Relaxed structures: Fd-3m ScNi2(100) on I4/mcm V5Si3(100)

2 cells of ScNi2(100) on 1 of V5Si3(100), with [011] along [001]; the film is strained by −3.0% and −3.4% in the plane and +3.4% along its normal. The learned potential PET-MAD placed the film on the substrate, for up to three pairs of terminations. DFT then relaxed up to 6 Å on each side of the interface, with the rest of the substrate held and the rest of the film rigid, and the same atoms of each slab alone.

The interface (28 Ni, 14 Sc, 18 Si and 30 V atoms), relaxed in r2SCAN+rVV10:
90
Lattice="4.6904 0 0 0 9.3401 0 0 0 40.32" pbc="T T F"
V 0.001 3.892 7.389
V 2.346 5.445 7.386
V 2.347 0.636 7.788
V 0.001 8.696 7.79
Si 2.348 3.059 8.068
Si 4.689 6.279 8.069
V 0.001 2.046 8.905
V 2.345 7.297 8.904
V 1.174 4.67 9.628
V 3.518 4.669 9.633
Si 1.175 0.002 9.78
Si 3.52 0 9.781
V 2.349 2.131 10.415
V 0.001 7.21 10.414
Si 0.003 3.126 11.204
Si 2.345 6.217 11.203
V 0.002 0.717 11.833
V 2.347 8.625 11.832
V 2.347 3.965 12.26
V 0.001 5.38 12.262
Si 2.345 1.551 12.802
Si 0 7.789 12.802
V 0 2.571 13.658
V 2.345 6.769 13.658
V 1.173 0 14.353
V 3.518 0 14.353
Si 1.173 4.67 14.353
Si 3.518 4.67 14.353
V 2.345 2.571 15.048
V 0 6.769 15.048
Si 4.685 1.545 15.928
Si 2.347 7.788 15.888
V 2.342 5.348 16.446
V 0.015 3.966 16.45
V 0.007 8.637 16.931
V 2.331 0.675 16.955
Si 4.689 6.227 17.429
Si 2.377 3.09 17.489
V 2.354 7.229 18.269
V 0.014 2.077 18.396
V 1.165 4.678 18.946
V 3.537 4.708 18.979
Si 3.515 9.32 19.022
Si 1.16 9.309 19.08
V 4.66 7.219 19.659
V 2.354 2.074 19.754
Si 2.197 6.257 20.544
Si 0.12 3.189 20.691
Ni 2.387 8.485 20.828
Ni 2.508 3.96 21.106
Sc 4.528 0.629 21.448
Sc 4.413 5.645 21.945
Ni 1.589 2.221 22.559
Ni 1.801 6.937 22.7
Ni 1.763 9.237 22.961
Ni 1.674 4.534 23.108
Sc 3.988 3.203 23.537
Sc 4.034 8.122 23.729
Ni 0.47 1.128 24.536
Ni 2.787 1.198 24.587
Ni 0.52 5.882 24.628
Ni 2.872 5.859 24.6
Sc 1.642 3.494 25.446
Sc 1.671 8.167 25.479
Ni 4 0.012 26.328
Ni 4.015 2.343 26.327
Ni 4.013 4.674 26.328
Ni 4.015 7.016 26.363
Sc 1.668 1.18 27.227
Sc 1.668 5.85 27.227
Ni 0.497 3.515 28.095
Ni 2.835 3.516 28.097
Ni 0.497 8.185 28.095
Ni 2.835 8.186 28.097
Sc 4.013 1.193 28.964
Sc 4.013 5.863 28.964
Ni 1.666 0.005 29.867
Ni 1.667 2.338 29.861
Ni 1.666 4.675 29.867
Ni 1.667 7.008 29.861
Sc 4.014 3.562 30.704
Sc 4.014 8.232 30.704
Ni 0.475 1.185 31.586
Ni 2.858 1.187 31.583
Ni 0.475 5.856 31.586
Ni 2.858 5.857 31.583
Sc 1.668 3.634 32.548
Sc 1.668 8.304 32.548
Ni 4.015 2.69 32.988
Ni 4.015 7.36 32.988

The slab of I4/mcm V5Si3(100) alone (18 Si and 30 V atoms), relaxed in r2SCAN+rVV10:
48
Lattice="4.6904 0 0 0 9.3401 0 0 0 26.88" pbc="T T F"
V 0.001 3.892 6.915
V 2.346 5.445 6.912
V 2.347 0.636 7.314
V 0.001 8.696 7.317
Si 2.348 3.059 7.595
Si 4.689 6.279 7.595
V 0.001 2.046 8.432
V 2.345 7.297 8.431
V 1.174 4.67 9.155
V 3.518 4.669 9.159
Si 1.175 0.002 9.306
Si 3.52 0 9.307
V 2.349 2.131 9.942
V 0.001 7.21 9.94
Si 0.003 3.126 10.73
Si 2.345 6.217 10.729
V 0.002 0.717 11.359
V 2.347 8.625 11.359
V 2.347 3.965 11.786
V 0.001 5.38 11.788
Si 2.345 1.551 12.328
Si 0 7.789 12.328
V 0 2.571 13.184
V 2.345 6.769 13.184
V 1.173 0 13.879
V 3.518 0 13.879
Si 1.173 4.67 13.879
Si 3.518 4.67 13.879
V 2.345 2.571 14.575
V 0 6.769 14.575
Si 0 1.537 15.412
Si 2.345 7.803 15.412
V 4.69 3.955 15.986
V 2.344 5.385 15.986
V 2.344 0.671 16.509
V 0 8.669 16.509
Si 2.344 3.118 17.004
Si 4.688 6.222 17.004
V 4.689 2.012 17.778
V 2.343 7.328 17.777
V 1.171 4.67 18.562
V 3.517 4.67 18.563
Si 1.171 0 18.72
Si 3.516 -0.001 18.719
V 2.345 2.195 19.249
V 0 7.145 19.249
Si 4.69 3.001 19.979
Si 2.344 6.34 19.979

The strained slab of Fd-3m ScNi2(100) alone (28 Ni and 14 Sc atoms), relaxed in r2SCAN+rVV10:
42
Lattice="4.6904 0 0 0 9.3401 0 0 0 25.6" pbc="T T F"
Ni 3.16 3.51 7.022
Ni 3.16 8.18 7.022
Sc 4.179 1.177 7.434
Sc 4.179 5.846 7.433
Ni 1.674 2.371 8.414
Ni 1.676 4.654 8.415
Ni 1.674 7.041 8.414
Ni 1.676 9.324 8.415
Sc 4.061 3.513 9.323
Sc 4.061 8.183 9.323
Ni 0.513 1.179 10.138
Ni 2.849 1.18 10.124
Ni 0.513 5.849 10.138
Ni 2.849 5.85 10.124
Sc 1.692 3.516 11.079
Sc 1.692 8.186 11.079
Ni 4.019 0.021 11.917
Ni 4.019 2.343 11.913
Ni 4.019 4.691 11.917
Ni 4.019 7.013 11.913
Sc 1.673 1.181 12.803
Sc 1.673 5.851 12.803
Ni 0.502 3.517 13.67
Ni 2.84 3.517 13.673
Ni 0.502 8.187 13.67
Ni 2.84 8.187 13.673
Sc 4.018 1.194 14.539
Sc 4.018 5.864 14.539
Ni 1.671 0.006 15.443
Ni 1.672 2.34 15.436
Ni 1.671 4.676 15.443
Ni 1.672 7.01 15.436
Sc 4.019 3.564 16.279
Sc 4.019 8.234 16.279
Ni 0.481 1.187 17.161
Ni 2.863 1.188 17.159
Ni 0.481 5.857 17.161
Ni 2.863 5.858 17.159
Sc 1.674 3.635 18.123
Sc 1.674 8.305 18.123
Ni 4.02 2.691 18.564
Ni 4.02 7.361 18.564

The interface (28 Ni, 14 Sc, 18 Si and 30 V atoms), relaxed in r2SCAN+rVV10:
90
Lattice="4.6904 0 0 0 9.3401 0 0 0 40.32" pbc="T T F"
Si 2.351 1.678 7.265
Si 0.004 7.668 7.27
V 0.006 2.461 7.989
V 2.351 6.878 7.992
Si 1.178 4.669 8.526
Si 3.523 4.669 8.529
V 1.18 0.002 8.699
V 3.518 0.002 8.7
V 2.349 2.645 9.484
V 0.004 6.693 9.482
Si 0.003 1.549 10.249
Si 2.349 7.793 10.251
V 0.002 3.999 10.726
V 2.347 5.343 10.726
V 2.347 0.714 11.274
V 0.003 8.63 11.273
Si 2.344 3.137 11.835
Si 4.687 6.204 11.834
V 0 2.099 12.661
V 2.345 7.241 12.661
Si 1.173 0 13.356
Si 3.518 0 13.356
V 1.173 4.67 13.356
V 3.518 4.67 13.356
V 2.345 2.099 14.052
V 0 7.241 14.052
Si 0 3.119 14.908
Si 2.345 6.221 14.908
V 0.009 0.692 15.448
V 2.345 8.65 15.449
V 2.338 3.975 15.904
V 0.012 5.362 15.911
Si 2.369 1.575 16.494
Si 0.002 7.768 16.505
V 0.026 2.566 17.318
V 2.352 6.762 17.301
V 1.18 0.01 17.992
V 3.54 0.011 18.023
Si 1.178 4.68 18.006
Si 3.542 4.668 17.971
V 2.348 2.645 18.793
V 0 6.749 18.85
Si 2.336 7.752 19.549
Si 4.657 1.607 19.654
V 2.418 5.359 19.979
V 4.68 4.042 20.07
V 2.283 0.742 20.219
V 0.127 8.621 20.515
Ni 3.156 2.683 21.496
Ni 3.06 7.312 21.651
Ni 3.122 4.948 22.023
Ni 3.166 0.323 22.16
Sc 0.712 6.087 22.298
Sc 0.724 1.603 22.417
Ni 4.348 3.7 23.548
Ni 4.397 8.284 23.519
Ni 1.992 3.684 23.567
Ni 1.999 8.353 23.611
Sc 3.124 1.416 24.412
Sc 3.124 6.093 24.353
Ni 0.787 0.2 25.277
Ni 0.798 2.537 25.309
Ni 0.807 4.875 25.274
Ni 0.807 7.205 25.329
Sc 3.152 3.73 26.154
Sc 3.155 8.373 26.164
Ni 1.971 1.36 27.055
Ni 4.313 1.365 27.053
Ni 1.974 6.023 27.062
Ni 4.315 6.023 27.051
Sc 0.803 3.695 27.915
Sc 0.803 8.365 27.915
Ni 3.149 0.186 28.814
Ni 3.148 2.531 28.813
Ni 3.149 4.856 28.814
Ni 3.148 7.201 28.813
Sc 0.802 1.359 29.645
Sc 0.802 6.029 29.645
Ni 1.973 3.696 30.599
Ni 4.316 3.693 30.603
Ni 1.973 8.366 30.599
Ni 4.316 8.363 30.603
Sc 3.147 1.357 31.341
Sc 3.147 6.026 31.341
Ni 0.803 0.228 32.298
Ni 0.808 2.488 32.294
Ni 0.803 4.898 32.298
Ni 0.808 7.158 32.294
Sc 3.148 3.688 33.147
Sc 3.148 8.358 33.147

The slab of I4/mcm V5Si3(100) alone (18 Si and 30 V atoms), relaxed in r2SCAN+rVV10:
48
Lattice="4.6904 0 0 0 9.3401 0 0 0 26.88" pbc="T T F"
Si 2.351 1.678 6.911
Si 0.004 7.668 6.917
V 0.006 2.461 7.636
V 2.351 6.878 7.639
Si 1.178 4.669 8.173
Si 3.523 4.669 8.176
V 1.18 0.002 8.346
V 3.518 0.002 8.347
V 2.349 2.645 9.131
V 0.004 6.693 9.129
Si 0.003 1.549 9.896
Si 2.349 7.793 9.897
V 0.002 3.999 10.373
V 2.347 5.343 10.373
V 2.347 0.714 10.921
V 0.003 8.63 10.92
Si 2.344 3.137 11.482
Si 4.687 6.204 11.481
V 0 2.099 12.308
V 2.345 7.241 12.308
Si 1.173 0 13.003
Si 3.518 0 13.003
V 1.173 4.67 13.003
V 3.518 4.67 13.003
V 2.345 2.099 13.698
V 0 7.241 13.698
Si 0 3.119 14.554
Si 2.345 6.221 14.554
V 0 0.694 15.094
V 2.345 8.646 15.094
V 2.345 3.968 15.544
V 4.69 5.372 15.544
Si 2.345 1.557 16.157
Si 4.69 7.783 16.157
V 4.69 2.547 16.971
V 2.344 6.793 16.971
Si 1.172 4.67 17.607
Si 3.517 4.67 17.608
V 1.172 0 17.693
V 3.517 0 17.693
V 2.345 2.601 18.476
V 4.69 6.739 18.476
Si 4.69 1.563 19.32
Si 2.345 7.777 19.32
V 4.69 3.972 19.57
V 2.344 5.367 19.57
V 2.345 0.793 19.996
V 4.69 8.547 19.996

The strained slab of Fd-3m ScNi2(100) alone (28 Ni and 14 Sc atoms), relaxed in r2SCAN+rVV10:
42
Lattice="4.6904 0 0 0 9.3401 0 0 0 25.6" pbc="T T F"
Ni 3.168 0.221 7.169
Ni 3.167 2.527 7.17
Ni 3.168 4.891 7.169
Ni 3.167 7.197 7.17
Sc 0.822 1.374 7.693
Sc 0.822 6.044 7.693
Ni 1.997 3.709 8.818
Ni 4.338 3.709 8.818
Ni 1.997 8.38 8.818
Ni 4.338 8.38 8.818
Sc 3.167 1.375 9.61
Sc 3.167 6.045 9.61
Ni 0.822 0.199 10.534
Ni 0.822 2.549 10.534
Ni 0.822 4.87 10.534
Ni 0.822 7.219 10.534
Sc 3.167 3.71 11.436
Sc 3.167 8.38 11.436
Ni 1.994 1.375 12.291
Ni 4.341 1.375 12.291
Ni 1.994 6.045 12.291
Ni 4.341 6.045 12.291
Sc 0.822 3.71 13.164
Sc 0.822 8.38 13.164
Ni 3.168 0.202 14.063
Ni 3.167 2.547 14.062
Ni 3.168 4.872 14.063
Ni 3.167 7.217 14.062
Sc 0.822 1.374 14.893
Sc 0.822 6.044 14.893
Ni 1.992 3.711 15.848
Ni 1.992 8.381 15.848
Ni 4.335 3.708 15.852
Ni 4.335 8.378 15.852
Sc 3.167 1.372 16.59
Sc 3.167 6.042 16.59
Ni 0.822 0.243 17.546
Ni 0.827 2.503 17.543
Ni 0.822 4.913 17.546
Ni 0.827 7.173 17.543
Sc 3.168 3.704 18.396
Sc 3.168 8.374 18.396

The interface (28 Ni, 14 Sc, 18 Si and 30 V atoms), relaxed in r2SCAN+rVV10:
90
Lattice="4.6904 0 0 0 9.3401 0 0 0 40.32" pbc="T T F"
Si 2.351 1.678 7.247
Si 0.004 7.668 7.253
V 0.006 2.461 7.972
V 2.351 6.878 7.974
Si 1.178 4.669 8.509
Si 3.523 4.669 8.511
V 1.18 0.002 8.681
V 3.518 0.002 8.683
V 2.349 2.645 9.467
V 0.004 6.693 9.465
Si 0.003 1.549 10.231
Si 2.349 7.793 10.233
V 0.002 3.999 10.709
V 2.347 5.343 10.708
V 2.347 0.714 11.256
V 0.003 8.63 11.255
Si 2.344 3.137 11.817
Si 4.687 6.204 11.817
V 0 2.099 12.643
V 2.345 7.241 12.643
Si 1.173 0 13.339
Si 3.518 0 13.339
V 1.173 4.67 13.339
V 3.518 4.67 13.339
V 2.345 2.099 14.034
V 0 7.241 14.034
Si 0 3.119 14.89
Si 2.345 6.221 14.89
V 0.005 0.692 15.437
V 2.336 8.649 15.432
V 2.307 3.993 15.955
V 0.038 5.351 15.95
Si 4.664 7.758 16.449
Si 2.373 1.576 16.462
V 0.025 2.613 17.272
V 2.324 6.743 17.304
V 1.17 9.321 17.927
Si 3.52 4.668 18.003
V 3.507 9.315 17.963
Si 1.178 4.669 18.184
V 4.617 6.767 18.748
V 2.412 2.56 18.773
Si 0.053 1.553 19.44
Si 2.216 7.816 19.548
V 4.429 3.932 20.192
V 2.623 5.464 20.189
V 2.516 0.788 20.477
V 4.514 8.522 20.474
Ni 0.554 6.035 21.141
Ni 0.508 1.253 21.55
Sc 1.904 3.382 21.961
Sc 1.908 8.062 22.26
Ni 4.08 4.614 22.688
Ni 4.09 6.919 22.981
Ni 4.019 9.295 23.027
Ni 3.948 2.283 23.113
Sc 1.686 5.702 23.832
Sc 1.677 1.159 23.94
Ni 0.472 3.541 24.707
Ni 2.838 3.57 24.735
Ni 0.5 8.134 24.758
Ni 2.861 8.11 24.776
Sc 4.016 5.838 25.625
Sc 4.005 1.163 25.658
Ni 1.654 2.344 26.488
Ni 1.651 4.674 26.515
Ni 1.661 6.999 26.526
Ni 1.664 9.333 26.504
Sc 4.006 3.503 27.4
Sc 4.006 8.173 27.4
Ni 0.482 1.169 28.269
Ni 2.835 1.169 28.267
Ni 0.482 5.839 28.269
Ni 2.835 5.839 28.267
Sc 1.661 3.516 29.136
Sc 1.661 8.186 29.136
Ni 4.004 2.329 30.039
Ni 4.005 4.662 30.033
Ni 4.004 6.998 30.039
Ni 4.005 9.332 30.033
Sc 1.661 1.216 30.876
Sc 1.661 5.886 30.876
Ni 0.506 3.51 31.755
Ni 2.814 3.509 31.758
Ni 0.506 8.18 31.755
Ni 2.814 8.179 31.758
Sc 4.006 1.287 32.72
Sc 4.006 5.957 32.72
Ni 1.662 0.343 33.16
Ni 1.662 5.013 33.16
